Relaxed crystal structures

Sc4NiBi2 (I4/mcm), relaxed in r2SCAN:
{"group": "I4/mcm", "cell": {"a": 11.048, "c": 5.412}, "sites": [["Sc", "16k", 0.0795, 0.1954, 0], ["Ni", "4a", 0, 0, 0.25], ["Bi", "8h", 0.1435, 0.6435, 0]]}

Sc6MnBi2 (P-62m), relaxed in PBEsol:
{"group": "P-62m", "cell": {"a": 7.645, "c": 3.934}, "sites": [["Sc", "3f", 0.3838, 0, 0], ["Sc", "3g", 0.7727, 0, 0.5], ["Mn", "1a", 0, 0, 0], ["Bi", "2d", "1/3", "2/3", 0.5]]}

BiSc3Te2 (P63/mmc), relaxed in r2SCAN:
{"group": "P6_3/mmc", "cell": {"a": 4.223, "c": 20.533}, "sites": [["Sc", "2a", 0, 0, 0], ["Sc", "4e", 0, 0, 0.1667], ["Bi", "2c", "1/3", "2/3", 0.25], ["Te", "4f", "1/3", "2/3", 0.5824]]}
